Relaxed structures from a DFT study of a neutral Al atom on In's site in clean InP(001)-2×4 with mixed dimers

They can include metastable forms and reference structures, such as a clean host or a free molecule. Learned potentials proposed many of the starting structures, and made any amorphous part.

A slab (AlH24In81P82), relaxed in r2SCAN+rVV10 with the first 56 atoms held:
188
Lattice="16.6476 0 0 0 16.6476 0 0 0 27.5" pbc="T T F"
H 0.994 0 6
H 3.168 0 6
H 7.33 0 6
H 9.317 0 6
H 11.492 0 6
H 15.654 0 6
H 3.168 4.162 6
H 5.155 4.162 6
H 7.33 4.162 6
H 11.492 4.162 6
H 13.479 4.162 6
H 15.654 4.162 6
H 0.994 8.324 6
H 3.168 8.324 6
H 7.33 8.324 6
H 9.317 8.324 6
H 11.492 8.324 6
H 15.654 8.324 6
H 3.168 12.486 6
H 5.155 12.486 6
H 7.33 12.486 6
H 11.492 12.486 6
H 13.479 12.486 6
H 15.654 12.486 6
P 2.081 0 6.929
P 6.243 0 6.929
P 10.405 0 6.929
P 14.567 0 6.929
P 2.081 4.162 6.929
P 6.243 4.162 6.929
P 10.405 4.162 6.929
P 14.567 4.162 6.929
P 2.081 8.324 6.929
P 6.243 8.324 6.929
P 10.405 8.324 6.929
P 14.567 8.324 6.929
P 2.081 12.486 6.929
P 6.243 12.486 6.929
P 10.405 12.486 6.929
P 14.567 12.486 6.929
In 2.081 2.081 8.4
In 6.243 2.081 8.4
In 10.405 2.081 8.4
In 14.567 2.081 8.4
In 2.081 6.243 8.4
In 6.243 6.243 8.4
In 10.405 6.243 8.4
In 14.567 6.243 8.4
In 2.081 10.405 8.4
In 6.243 10.405 8.4
In 10.405 10.405 8.4
In 14.567 10.405 8.4
In 2.081 14.567 8.4
In 6.243 14.567 8.4
In 10.405 14.567 8.4
In 14.567 14.567 8.4
P 12.514 2.044 9.873
P 0.027 2.12 9.879
P 4.169 2.06 9.884
P 8.344 2.11 9.866
P 0.021 6.215 9.864
P 8.344 6.214 9.865
P 4.176 6.28 9.874
P 12.512 6.28 9.874
P 0.027 10.411 9.879
P 4.169 10.353 9.884
P 8.344 10.435 9.866
P 12.514 10.371 9.873
P 0.021 14.538 9.866
P 8.344 14.537 9.865
P 4.176 14.603 9.876
P 12.512 14.603 9.874
In 0.048 0.001 11.311
In 8.368 -0.001 11.307
In 4.162 4.178 11.33
In 12.558 4.161 11.305
In 0.067 8.301 11.339
In 8.366 8.323 11.308
In 4.18 12.479 11.306
In 12.556 12.486 11.308
In 4.229 0.006 11.39
In 12.605 0 11.39
In 0.115 4.178 11.376
In 8.415 4.164 11.363
In 4.21 8.308 11.415
In 12.606 8.326 11.389
In 0.097 12.479 11.351
In 8.417 12.488 11.364
P 2.109 0.01 12.828
P 6.319 0.005 12.822
P 10.466 0.005 12.776
P 6.28 4.157 12.755
P 10.503 4.157 12.798
P 14.652 4.164 12.79
P 6.316 8.333 12.822
P 10.466 8.333 12.775
P 2.137 12.469 12.843
P 6.282 12.483 12.756
P 10.502 12.484 12.801
P 14.651 12.492 12.793
P 2.136 4.282 12.915
P 2.11 8.198 12.906
P 14.677 8.321 12.865
P 14.678 16.638 12.865
In 6.25 6.223 14.237
In 10.495 6.248 14.237
In 6.288 14.545 14.244
In 10.493 14.572 14.245
In 2.093 2.119 14.289
In 6.317 2.106 14.261
In 10.463 2.078 14.26
In 14.687 2.106 14.291
Al 2.109 6.235 14.303
In 14.731 6.213 14.308
In 2.094 10.366 14.293
In 6.316 10.432 14.263
In 10.461 10.405 14.263
In 14.686 10.434 14.294
In 14.69 14.536 14.32
In 2.091 14.56 14.315
P 4.089 6.218 15.627
P 8.373 6.223 15.639
P 4.207 2.102 15.692
P 8.391 2.123 15.731
P 12.572 2.098 15.694
P 12.598 6.217 15.701
P 4.207 10.425 15.697
P 8.39 10.448 15.734
P 12.571 10.428 15.697
P 4.206 14.539 15.721
P 8.391 14.546 15.662
P 12.575 14.54 15.724
P 0.199 6.226 15.783
P 0.067 2.091 15.852
P 0.067 10.417 15.855
P 0.069 14.549 15.896
In 4.189 0.011 17.119
In 12.605 0.01 17.124
In 4.165 8.31 17.089
In 8.382 8.294 17.099
In 12.605 8.329 17.11
In 8.39 16.627 17.109
In 12.537 4.148 17.195
In 4.211 4.168 17.173
In 8.391 4.222 17.201
In 4.236 12.466 17.213
In 8.395 12.539 17.219
In 12.532 12.468 17.214
In 0.088 8.31 17.318
In 0.066 0.017 17.365
In 0.095 4.167 17.361
In 0.073 12.462 17.411
P 6.274 8.235 18.503
P 10.49 8.247 18.51
P 6.293 16.579 18.53
P 10.494 16.58 18.527
P 6.318 4.224 18.667
P 10.444 4.221 18.694
P 6.336 12.532 18.706
P 10.444 12.539 18.718
P 2.205 0.06 18.826
P 14.584 0.057 18.835
P 14.586 4.113 18.828
P 2.201 8.373 18.815
P 14.602 8.366 18.797
P 2.213 4.109 18.862
P 2.216 12.423 18.879
P 14.566 12.422 18.867
In 3.239 6.258 19.817
In 13.559 6.253 19.791
In 3.238 14.583 19.813
In 13.547 14.578 19.816
In 6.471 2.027 19.993
In 10.306 2.02 19.999
In 3.461 2.067 19.989
In 13.334 2.078 19.983
In 6.467 10.317 19.995
In 10.304 10.323 19.999
In 3.459 10.369 19.993
In 13.333 10.361 19.983
In 6.053 6.278 20.274
In 10.749 6.288 20.278
In 6.05 14.608 20.289
In 10.734 14.619 20.295
In 8.398 7.439 21.323
In 8.387 15.796 21.331
P 8.386 1.688 21.66
P 8.383 9.974 21.657
